Relaxed structures: P63/mmc TaS2(0001) on R-3c Ni3C(11-23)

12 cells of TaS2(0001) on 3 of Ni3C(11-23), with [1-210] along [3-411]; the film is strained by +4.2% and −4.5% in the plane and +0.3% along its normal. The learned potential PET-MAD placed the film on the substrate, for up to three pairs of terminations. DFT then relaxed up to 6 Å on each side of the interface, with the rest of the substrate held and the rest of the film rigid, and the same atoms of each slab alone.

The interface (36 C, 108 Ni, 48 S and 24 Ta atoms), relaxed in r2SCAN+rVV10:
216
Lattice="7.0707 7.6014 0 -7.941 7.6014 0 0 0 35.84" pbc="T T F"
C -1.848 5.929 6.945
C 3.156 5.929 6.945
C 0.219 13.531 6.945
Ni 0.296 1.16 7.65
Ni -2.641 8.761 7.65
Ni 2.363 8.761 7.65
Ni -4.089 3.913 7.685
Ni 0.915 3.913 7.685
Ni -3.403 6.336 7.651
Ni 1.601 6.336 7.651
C -4.284 7.966 7.668
C 0.719 7.966 7.668
C 5.723 7.966 7.668
Ni -2.022 11.514 7.685
Ni -1.336 13.937 7.651
Ni -1.546 4.455 7.867
Ni 3.458 4.455 7.867
Ni -5.871 7.035 7.915
Ni -0.867 7.035 7.915
Ni 4.137 7.035 7.915
Ni -5.117 9.574 7.946
Ni -0.113 9.574 7.946
Ni 4.891 9.574 7.946
Ni 0.521 12.056 7.867
C 1.177 2.433 8.665
C -1.76 10.035 8.665
C 3.244 10.035 8.665
Ni -0.428 2.805 9.584
Ni -4.739 5.372 9.558
Ni 0.264 5.372 9.558
Ni -4.067 7.919 9.581
Ni 0.937 7.919 9.581
Ni 5.941 7.919 9.581
Ni -3.365 10.406 9.584
Ni 1.639 10.406 9.584
Ni -2.673 12.973 9.558
C -1.33 4.426 9.736
C 3.673 4.426 9.736
C 0.736 12.028 9.736
Ni -2.927 3.504 9.942
Ni 2.077 3.504 9.942
Ni -2.208 6.071 9.918
Ni 2.796 6.071 9.918
Ni -6.552 8.579 9.899
Ni -1.548 8.579 9.899
Ni 3.456 8.579 9.899
Ni -0.86 11.105 9.942
Ni -0.141 13.672 9.918
C -3.825 6.49 10.739
C 1.179 6.49 10.739
C -1.758 14.092 10.739
Ni -1.77 1.839 11.542
Ni -4.707 9.44 11.542
Ni 0.297 9.44 11.542
Ni -1.096 4.408 11.587
Ni 3.907 4.408 11.587
Ni -5.432 6.893 11.591
Ni -0.428 6.893 11.591
Ni 4.576 6.893 11.591
Ni 0.97 12.01 11.587
C -6.321 8.523 11.733
C -1.317 8.523 11.733
C 3.687 8.523 11.733
Ni 0.735 2.555 11.89
Ni -3.602 5.035 11.887
Ni 1.402 5.035 11.887
Ni -7.931 7.602 11.937
Ni -2.927 7.602 11.937
Ni 2.076 7.602 11.937
Ni -2.202 10.157 11.89
Ni 2.802 10.157 11.89
Ni -1.535 12.636 11.887
C -0.87 2.958 12.731
C -3.807 10.559 12.731
C 1.197 10.559 12.731
Ni -1.785 5.952 13.501
Ni 3.236 5.956 13.51
Ni 0.286 13.54 13.5
Ni -2.451 3.378 13.623
Ni 2.539 3.386 13.576
Ni -6.078 8.512 13.586
Ni -1.089 8.518 13.593
Ni 3.904 8.542 13.586
Ni -0.406 10.988 13.578
C -3.362 4.995 13.744
C 1.645 5.021 13.739
C -1.311 12.615 13.737
Ni -0.64 1.532 13.908
Ni 0.065 4.044 13.908
Ni -4.271 6.617 13.857
Ni 0.735 6.649 13.865
Ni 5.752 6.657 13.87
Ni -3.598 9.112 13.919
Ni 1.403 9.126 13.932
Ni 2.119 11.64 13.925
Ni -2.904 11.668 13.916
C -5.881 7.041 14.693
C -0.886 7.074 14.709
C 4.144 7.096 14.699
Ni 1.199 2.441 15.535
Ni -1.771 9.997 15.52
Ni -3.206 4.928 15.6
Ni 1.882 4.974 15.581
Ni -7.459 7.483 15.581
Ni 2.536 7.459 15.573
Ni -1.119 12.569 15.588
Ni -0.617 5.542 15.703
Ni -2.465 7.37 15.657
Ni 3.269 10.005 15.654
C -0.396 1.512 15.784
Ni -5.697 5.532 15.774
Ni 4.332 5.581 15.759
C -3.346 9.032 15.805
C 1.636 9.076 15.814
Ni 0.727 10.688 15.848
Ni -1.302 3.139 15.933
Ni -4.923 8.047 15.932
Ni 5.047 8.225 15.901
Ni -4.244 10.68 15.871
Ni 0.022 8.079 16.018
C -0.9 11.095 16.714
C 2.116 3.494 16.772
C -2.832 3.542 16.869
C -0.263 5.885 17.422
C 4.694 5.707 17.508
Ni -0.192 1.504 17.597
Ni 0.524 4.122 17.551
C -5.411 5.54 17.555
Ni -2.992 8.922 17.592
Ni 1.798 9.001 17.628
Ni 2.569 11.52 17.598
Ni -2.483 11.637 17.629
Ni -1.66 14.171 17.555
Ni -1.918 5.054 17.682
Ni -3.921 6.518 17.718
Ni 1.353 6.584 17.685
Ni 3.766 7.242 17.718
Ni -5.557 9.538 17.72
Ni -6.381 7.096 17.809
Ni 0.072 12.229 17.841
Ni 3.044 4.733 17.856
Ni -0.613 9.763 17.884
Ni 4.359 9.722 18.095
Ni -1.054 7.298 18.401
S -0.695 2.36 19.642
S 0.866 8.071 19.63
S 1.7 4.916 19.717
S -2.375 8.755 19.744
S 3.098 10.694 19.731
S -0.743 14.424 19.671
S -1.613 5.499 19.802
S 3.989 7.458 19.803
S -5.468 9.344 19.845
S -0.001 11.212 19.803
S -3.078 11.843 19.819
S -4.571 6.312 19.894
Ta 0.605 1.09 21.308
Ta -0.166 4.239 21.266
Ta 5.375 6.152 21.314
Ta 2.153 6.799 21.316
Ta -0.961 7.429 21.295
Ta 4.533 9.36 21.263
Ta 1.354 9.929 21.332
Ta 0.576 13.126 21.328
Ta 3.002 3.617 21.367
Ta -3.328 4.888 21.42
Ta -1.762 10.561 21.401
Ta -4.118 8.095 21.452
S -0.739 2.401 22.811
S 1.623 4.924 22.837
S 4.007 7.479 22.817
S -0.776 14.428 22.834
S -1.476 5.559 22.856
S -4.7 6.192 22.93
S 0.827 8.068 22.852
S -2.271 8.696 22.911
S -5.55 9.372 22.91
S 3.174 10.579 22.859
S 0.057 11.269 22.889
S -3.132 11.914 22.885
S 1.03 3.13 25.821
S -2.134 3.764 25.821
S 3.387 5.664 25.821
S 0.223 6.298 25.821
S -2.941 6.931 25.821
S -6.104 7.565 25.821
S 5.744 8.198 25.821
S 2.58 8.832 25.821
S -0.584 9.465 25.821
S -3.747 10.098 25.821
S 1.773 11.999 25.821
S -1.391 12.632 25.821
Ta 0.491 1.256 27.369
Ta 2.848 3.79 27.369
Ta -0.316 4.423 27.369
Ta -3.479 5.057 27.369
Ta 5.205 6.324 27.369
Ta 2.041 6.957 27.369
Ta -1.123 7.591 27.369
Ta -4.286 8.224 27.369
Ta 4.398 9.491 27.369
Ta 1.234 10.124 27.369
Ta -1.929 10.758 27.369
Ta 0.427 13.292 27.369
S 1.026 3.127 28.927
S -2.138 3.76 28.927
S 3.383 5.661 28.927
S 0.219 6.294 28.927
S -2.944 6.928 28.927
S -6.108 7.561 28.927
S 5.74 8.195 28.927
S 2.576 8.828 28.927
S -0.587 9.462 28.927
S -3.751 10.095 28.927
S 1.77 11.995 28.927
S -1.394 12.629 28.927

The strained slab of P63/mmc TaS2(0001) alone (48 S and 24 Ta atoms), relaxed in r2SCAN+rVV10:
72
Lattice="7.0707 7.6014 0 -7.941 7.6014 0 0 0 22.4" pbc="T T F"
S -0.698 2.409 6.601
S 1.659 4.943 6.601
S -1.505 5.576 6.601
S -4.669 6.21 6.601
S 4.016 7.477 6.601
S 0.852 8.11 6.601
S -2.311 8.744 6.601
S -5.475 9.377 6.601
S 3.209 10.644 6.601
S 0.045 11.277 6.601
S -3.119 11.911 6.601
S -0.762 14.445 6.601
Ta 0.64 1.123 8.16
Ta 2.998 3.657 8.16
Ta -0.166 4.29 8.16
Ta -3.33 4.924 8.16
Ta 5.354 6.191 8.16
Ta 2.191 6.824 8.16
Ta -0.973 7.458 8.16
Ta -4.137 8.092 8.16
Ta 4.548 9.358 8.16
Ta 1.384 9.992 8.16
Ta -1.78 10.625 8.16
Ta 0.577 13.159 8.16
S -0.699 2.41 9.711
S 1.657 4.945 9.711
S -1.506 5.578 9.711
S -4.67 6.212 9.711
S 4.015 7.478 9.711
S 0.851 8.111 9.711
S -2.313 8.745 9.711
S -5.477 9.379 9.711
S 3.208 10.645 9.711
S 0.044 11.279 9.711
S -3.12 11.912 9.712
S -0.763 14.446 9.711
S 1.025 3.174 12.667
S -2.138 3.808 12.667
S 3.382 5.708 12.667
S 0.218 6.342 12.667
S -2.945 6.975 12.667
S -6.109 7.609 12.667
S 5.739 8.242 12.667
S 2.575 8.876 12.667
S -0.588 9.509 12.667
S -3.752 10.142 12.667
S 1.769 12.043 12.667
S -1.395 12.676 12.667
Ta 0.486 1.3 14.215
Ta 2.843 3.834 14.215
Ta -0.32 4.467 14.215
Ta -3.484 5.101 14.215
Ta 5.2 6.368 14.215
Ta 2.036 7.001 14.215
Ta -1.127 7.635 14.215
Ta -4.291 8.268 14.215
Ta 4.393 9.535 14.215
Ta 1.23 10.168 14.215
Ta -1.934 10.802 14.215
Ta 0.423 13.335 14.215
S 1.022 3.171 15.774
S -2.142 3.804 15.774
S 3.378 5.705 15.774
S 0.215 6.338 15.774
S -2.949 6.972 15.774
S -6.113 7.605 15.774
S 5.735 8.239 15.774
S 2.572 8.872 15.774
S -0.592 9.505 15.774
S -3.756 10.139 15.774
S 1.765 12.039 15.774
S -1.399 12.673 15.774

The interface (36 C, 108 Ni, 48 S and 24 Ta atoms), relaxed in r2SCAN+rVV10:
216
Lattice="7.0707 7.6014 0 -7.941 7.6014 0 0 0 34.56" pbc="T T F"
Ni 0.271 1.138 6.514
C -4.316 7.874 6.518
C 0.688 7.874 6.518
C 5.692 7.874 6.518
Ni -2.666 8.74 6.514
Ni 2.338 8.74 6.514
Ni -4.062 3.972 6.552
Ni 0.942 3.972 6.552
Ni -3.336 6.343 6.586
Ni 1.668 6.343 6.586
Ni -1.995 11.574 6.552
Ni -1.269 13.944 6.586
Ni -1.584 4.559 6.767
Ni 3.419 4.559 6.767
Ni -5.888 7.011 6.802
Ni -0.884 7.011 6.802
Ni 4.12 7.011 6.802
Ni -5.115 9.543 6.784
Ni -0.111 9.543 6.784
Ni 4.893 9.543 6.784
Ni 0.482 12.16 6.767
C 1.181 2.438 7.47
C -1.756 10.039 7.47
C 3.248 10.039 7.47
Ni -0.426 2.799 8.401
Ni -4.736 5.374 8.398
Ni 0.268 5.374 8.398
Ni -4.069 7.928 8.44
Ni 0.935 7.928 8.44
Ni 5.939 7.928 8.44
Ni -3.363 10.4 8.401
Ni 1.641 10.4 8.401
Ni -2.669 12.975 8.398
C -1.336 4.42 8.536
C 3.668 4.42 8.536
C 0.731 12.022 8.536
Ni -6.553 8.575 8.729
Ni -1.549 8.575 8.729
Ni 3.455 8.575 8.729
Ni -2.93 3.487 8.781
Ni 2.074 3.487 8.781
Ni -2.204 6.079 8.764
Ni 2.8 6.079 8.764
Ni -0.863 11.088 8.781
Ni -0.137 13.681 8.764
C -3.823 6.492 9.583
C 1.18 6.492 9.583
C -1.757 14.093 9.583
Ni -1.772 1.84 10.373
Ni -1.098 4.397 10.405
Ni 3.906 4.397 10.405
Ni -5.433 6.891 10.43
Ni -0.429 6.891 10.43
Ni 4.575 6.891 10.43
Ni -4.709 9.441 10.373
Ni 0.295 9.441 10.373
Ni 0.969 11.998 10.405
C -6.322 8.523 10.56
C -1.318 8.523 10.56
C 3.686 8.523 10.56
Ni 0.734 2.554 10.721
Ni -3.603 5.031 10.72
Ni 1.401 5.031 10.72
Ni -2.204 10.155 10.721
Ni 2.8 10.155 10.721
Ni -1.536 12.632 10.72
Ni -7.928 7.601 10.779
Ni -2.925 7.601 10.779
Ni 2.079 7.602 10.779
C -0.87 2.958 11.562
C -3.807 10.559 11.562
C 1.197 10.559 11.562
Ni 3.205 5.894 12.32
Ni 0.312 13.513 12.326
Ni -2.471 3.323 12.427
Ni 2.531 3.369 12.438
Ni -1.77 5.909 12.352
Ni -6.084 8.529 12.394
Ni -1.074 8.512 12.415
Ni 3.91 8.501 12.411
Ni -0.393 10.996 12.446
C -3.357 4.945 12.579
C 1.607 4.974 12.6
C -1.296 12.608 12.605
Ni -0.658 1.52 12.742
Ni -4.195 6.603 12.686
Ni 0.701 6.601 12.694
Ni 5.734 6.621 12.67
Ni -3.571 9.118 12.68
Ni 0.009 4.044 12.789
Ni 1.367 9.149 12.79
Ni 2.122 11.602 12.784
Ni -2.884 11.651 12.758
C -5.787 7.044 13.453
C 4.106 7.021 13.507
C -0.868 7.052 13.555
Ni 2.411 7.415 14.215
Ni -7.422 7.447 14.284
Ni -2.482 7.487 14.329
Ni 1.135 2.393 14.439
Ni -3.142 4.782 14.409
Ni -1.739 10.091 14.383
Ni 1.756 4.878 14.475
C -3.347 9.152 14.497
Ni 3.228 9.85 14.502
Ni -1.101 12.691 14.509
C -0.446 1.472 14.628
Ni -5.601 5.548 14.574
Ni 4.279 5.502 14.564
Ni -4.955 8.227 14.646
Ni -0.773 5.561 14.684
Ni 5.082 8.052 14.711
C 1.588 9.015 14.733
Ni -1.335 3.059 14.806
Ni -0.076 8.221 14.803
Ni -4.378 10.695 14.756
Ni 0.715 10.671 14.832
C -2.911 3.301 15.748
C 1.942 3.413 15.719
C -0.856 11.198 15.674
C -0.551 14.256 15.949
Ni -3.692 6.488 16.15
Ni 0.991 6.508 16.226
Ni 3.483 7.075 16.312
Ni -3.17 9.127 16.324
Ni 2.483 11.456 16.307
Ni -2.58 11.554 16.271
Ni -0.052 1.006 16.409
C 4.359 5.474 16.384
C -5.196 5.553 16.378
C -0.578 5.606 16.497
Ni 0.341 4.006 16.627
Ni -5.983 7.238 16.561
Ni 1.705 8.934 16.697
Ni 4.522 9.37 16.704
Ni 0.104 12.56 16.68
Ni 2.83 4.614 16.819
Ni -2.178 4.702 16.753
Ni 5.813 6.461 16.797
Ni -0.825 9.81 16.837
Ni -1.412 7.241 16.908
Ni -5.691 9.72 16.999
C 2.116 7.227 17.444
C -3.203 7.682 17.402
S -7.068 8.527 18.679
S 3.242 3.562 18.789
S 0.069 4.097 18.899
S -3.028 4.712 18.909
S 4.776 9.213 18.89
S 1.626 9.767 18.871
S -1.513 10.387 18.905
S 0.719 12.903 18.921
S 5.615 6.074 18.955
S -0.74 7.277 19.035
S -3.753 7.835 19.04
S 2.375 6.745 19.096
Ta -5.294 9.245 20.337
Ta -0.414 2.221 20.406
Ta -2.894 11.739 20.416
Ta 1.855 4.697 20.474
Ta -1.253 5.384 20.535
Ta -4.48 5.923 20.457
Ta 4.311 7.37 20.53
Ta 3.414 10.475 20.474
Ta 0.301 11.059 20.492
Ta -0.502 14.323 20.465
Ta 1.036 8.016 20.613
Ta -2.017 8.626 20.604
S -3.957 7.891 21.917
S -4.685 11.028 21.946
S 0.084 4.051 22.026
S -3.093 4.729 22.026
S 2.452 6.604 22.003
S -6.998 8.567 21.95
S 4.843 9.227 22
S -1.542 10.521 22.043
S 0.788 12.969 22.012
S -2.313 13.602 21.999
S -0.749 7.239 22.122
S 1.661 9.838 22.088
S 1.503 2.732 24.958
S -1.661 3.366 24.958
S 3.86 5.266 24.958
S 0.696 5.9 24.958
S -2.468 6.533 24.958
S -5.632 7.167 24.958
S 6.216 7.8 24.958
S 3.053 8.434 24.958
S -0.111 9.067 24.958
S -3.275 9.7 24.958
S 2.246 11.601 24.958
S -0.918 12.234 24.958
Ta -0.315 2.073 26.505
Ta 2.041 4.607 26.505
Ta -1.122 5.24 26.505
Ta -4.286 5.874 26.505
Ta 4.398 7.141 26.505
Ta 1.235 7.774 26.505
Ta -1.929 8.408 26.505
Ta -5.093 9.041 26.505
Ta 3.592 10.308 26.505
Ta 0.428 10.941 26.505
Ta -2.736 11.575 26.505
Ta -0.379 14.109 26.505
S 1.506 2.736 28.064
S -1.658 3.369 28.064
S 3.863 5.27 28.064
S 0.699 5.903 28.064
S -2.464 6.537 28.064
S -5.628 7.17 28.064
S 6.22 7.803 28.064
S 3.056 8.437 28.064
S -0.107 9.07 28.064
S -3.271 9.704 28.064
S 2.249 11.604 28.064
S -0.914 12.238 28.064
